Relaxed point defects in ZnO (P63mc)

Each is one defect in a periodic cell, named by the atoms that it adds and removes. Nearby atoms may have rearranged, and its site needn't be the most stable one. Unless it was free, the lattice is the bulk crystal's, which may come from another functional.

One O vacancy (O31Zn32), relaxed in r2SCAN:
63
Lattice="8.0871 -2.8015 5.2122 8.0871 -2.8015 -5.2122 1.6174 8.4044 -5.2122" pbc="T T T"
O 8.11 4.73 -8.437
O 11.305 4.72 -8.438
Zn 9.705 3.736 -7.819
Zn 12.93 3.762 -7.828
O 8.082 0.884 -5.796
O 11.321 0.933 -5.848
O 6.477 3.735 -5.841
O 9.706 3.724 -5.835
O 12.948 3.744 -5.842
O 4.855 6.543 -5.841
Zn 11.311 -0.933 -5.207
Zn 6.466 1.866 -5.212
Zn 9.7 1.857 -5.207
Zn 12.942 1.869 -5.225
Zn 16.185 1.873 -5.209
Zn 4.853 4.67 -5.21
Zn 8.093 4.691 -5.229
Zn 11.323 4.683 -5.224
Zn 3.232 7.468 -5.212
Zn 8.086 -0.934 -4.979
O 4.916 -0.944 -3.225
O 11.257 -0.946 -3.224
O 14.555 -0.924 -3.233
O 6.505 1.827 -3.226
O 9.662 1.817 -3.224
O 3.222 1.85 -3.238
O 12.935 1.865 -3.239
O 1.596 4.667 -3.238
O 4.858 4.672 -3.226
O 8.095 4.681 -3.241
O 11.33 4.662 -3.233
Zn 6.656 -1.76 -2.681
Zn 9.524 -1.771 -2.677
Zn 8.081 0.729 -2.677
Zn 12.91 -1.857 -2.62
Zn 16.159 -1.88 -2.567
Zn 4.854 0.934 -2.607
Zn 11.318 0.931 -2.603
Zn 14.578 0.962 -2.614
Zn 3.228 3.731 -2.62
Zn 6.488 3.714 -2.615
Zn 9.699 3.704 -2.62
Zn 12.975 3.74 -2.614
O 6.49 -1.856 -0.689
O 9.679 -1.862 -0.685
O 8.079 0.909 -0.685
O 14.599 -4.644 -0.585
O 12.932 -1.863 -0.635
O 4.844 0.94 -0.623
O 11.32 0.933 -0.621
O 1.572 0.954 -0.584
O 6.482 3.738 -0.63
O 9.705 3.726 -0.635
Zn 12.949 -3.729 0.003
Zn 4.874 -0.94 -0.017
Zn 8.085 -0.935 0.02
Zn 11.298 -0.947 -0.017
Zn 6.482 1.862 -0.012
Zn 9.681 1.853 -0.017
O 4.866 -0.933 1.971
O 8.088 -0.934 1.981
Zn 6.479 -1.862 2.644
Zn 9.687 -1.875 2.645
